Relaxed structures from a DFT study of NH2 adsorbed on Si(111), with one Cl on each top Si atom

They can include metastable forms and reference structures, such as a clean host or a free molecule. Learned potentials proposed many of the starting structures, and made any amorphous part.

A slab (Cl9H11NSi54, net moment 1 μB), relaxed in r2SCAN+rVV10 with the first 27 atoms held:
75
Lattice="11.531 0 0 -5.7655 9.9862 0 0 0 28" pbc="T T F"
H 1.921 1.11 5
H 5.765 1.11 5
H 9.609 1.11 5
H 0 4.439 5
H 3.843 4.439 5
H 7.687 4.439 5
H -1.922 7.767 5
H 1.921 7.767 5
H 5.765 7.767 5
Si 1.922 1.11 6.495
Si 5.766 1.11 6.495
Si 9.609 1.11 6.495
Si 0 4.438 6.495
Si 3.844 4.438 6.495
Si 7.687 4.438 6.495
Si -1.922 7.767 6.495
Si 1.922 7.767 6.495
Si 5.766 7.767 6.495
Si 0 0 7.28
Si 3.844 0 7.28
Si 7.687 0 7.28
Si -1.922 3.329 7.28
Si 1.922 3.329 7.28
Si 5.766 3.329 7.28
Si -3.844 6.657 7.28
Si 0 6.657 7.28
Si 3.844 6.657 7.28
Si 3.844 -0.001 9.597
Si 7.696 0.003 9.63
Si 11.522 0.003 9.63
Si -1.922 3.333 9.625
Si 1.927 3.331 9.633
Si 5.76 3.331 9.633
Si 0.013 6.645 9.637
Si 7.675 6.645 9.637
Si 3.844 6.666 9.641
Si 0 2.226 10.41
Si 3.844 2.208 10.405
Si 7.689 2.226 10.41
Si -1.921 5.548 10.418
Si -3.837 8.881 10.365
Si -0.006 8.881 10.366
Si 1.944 5.542 10.457
Si 5.745 5.543 10.457
Si 3.844 8.879 10.454
Si 3.845 2.197 12.744
Si -3.821 8.913 12.694
Si -0.022 8.912 12.694
Si -0.008 2.233 12.763
Si 7.696 2.234 12.763
Si -1.921 5.565 12.776
Si 1.915 5.561 12.829
Si 5.776 5.564 12.829
Si 3.843 8.873 12.829
Si 1.914 1.124 13.512
Si 5.775 1.123 13.511
Si 9.609 1.12 13.546
Si -1.921 7.798 13.505
Si 1.855 7.821 13.532
Si 5.832 7.823 13.533
Si -0.007 4.445 13.556
Si 7.696 4.446 13.556
Si 3.845 5.031 14.077
N 3.845 6.294 15.239
Cl 3.85 3.394 15.361
Cl 1.805 1.015 15.567
Cl 5.884 1.011 15.566
Cl 9.61 1.134 15.611
Cl 0.024 4.44 15.625
Cl 7.666 4.442 15.625
Cl -1.923 7.782 15.566
Cl 1.456 8.018 15.564
Cl 6.229 8.021 15.566
H 3.022 6.364 15.825
H 4.664 6.36 15.83

A slab (Cl9H11NSi54, net moment 1 μB), relaxed in r2SCAN+rVV10 with the first 27 atoms held:
75
Lattice="11.531 0 0 -5.7655 9.9862 0 0 0 28" pbc="T T F"
H 1.921 1.11 5
H 5.765 1.11 5
H 9.609 1.11 5
H 0 4.439 5
H 3.843 4.439 5
H 7.687 4.439 5
H -1.922 7.767 5
H 1.921 7.767 5
H 5.765 7.767 5
Si 1.922 1.11 6.495
Si 5.766 1.11 6.495
Si 9.609 1.11 6.495
Si 0 4.438 6.495
Si 3.844 4.438 6.495
Si 7.687 4.438 6.495
Si -1.922 7.767 6.495
Si 1.922 7.767 6.495
Si 5.766 7.767 6.495
Si 0 0 7.28
Si 3.844 0 7.28
Si 7.687 0 7.28
Si -1.922 3.329 7.28
Si 1.922 3.329 7.28
Si 5.766 3.329 7.28
Si -3.844 6.657 7.28
Si 0 6.657 7.28
Si 3.844 6.657 7.28
Si -0.003 0.014 9.626
Si 3.84 0.032 9.599
Si 7.69 0.015 9.626
Si -1.92 3.342 9.622
Si 1.945 3.337 9.641
Si 5.745 3.338 9.641
Si 0.013 6.655 9.636
Si 3.845 6.676 9.637
Si 7.676 6.653 9.635
Si 0.006 2.239 10.398
Si 7.685 2.24 10.398
Si -1.92 5.555 10.419
Si -3.829 8.889 10.353
Si -0.015 8.892 10.355
Si 3.844 8.893 10.426
Si 3.846 2.224 10.475
Si 1.947 5.556 10.454
Si 5.744 5.555 10.454
Si 0.002 2.235 12.747
Si 7.691 2.233 12.747
Si -3.812 8.897 12.684
Si -0.027 8.893 12.686
Si -1.92 5.553 12.782
Si 1.919 5.603 12.828
Si 5.776 5.603 12.827
Si 3.846 8.899 12.788
Si 3.852 2.265 12.861
Si 1.92 1.099 13.462
Si 5.777 1.094 13.461
Si 9.613 1.142 13.531
Si -1.92 7.784 13.511
Si 1.867 7.853 13.524
Si 5.827 7.855 13.524
Si 0.011 4.446 13.554
Si 7.682 4.445 13.553
Si 3.848 4.996 13.994
N 3.846 3.288 14.513
H 3.032 3.064 15.101
H 4.66 3.061 15.1
Cl 1.865 1.104 15.557
Cl 5.829 1.106 15.556
Cl 9.614 1.179 15.596
Cl 0.069 4.433 15.624
Cl 7.628 4.431 15.624
Cl -1.918 7.801 15.573
Cl 1.651 8.085 15.564
Cl 6.045 8.082 15.564
Cl 3.846 5.781 15.91
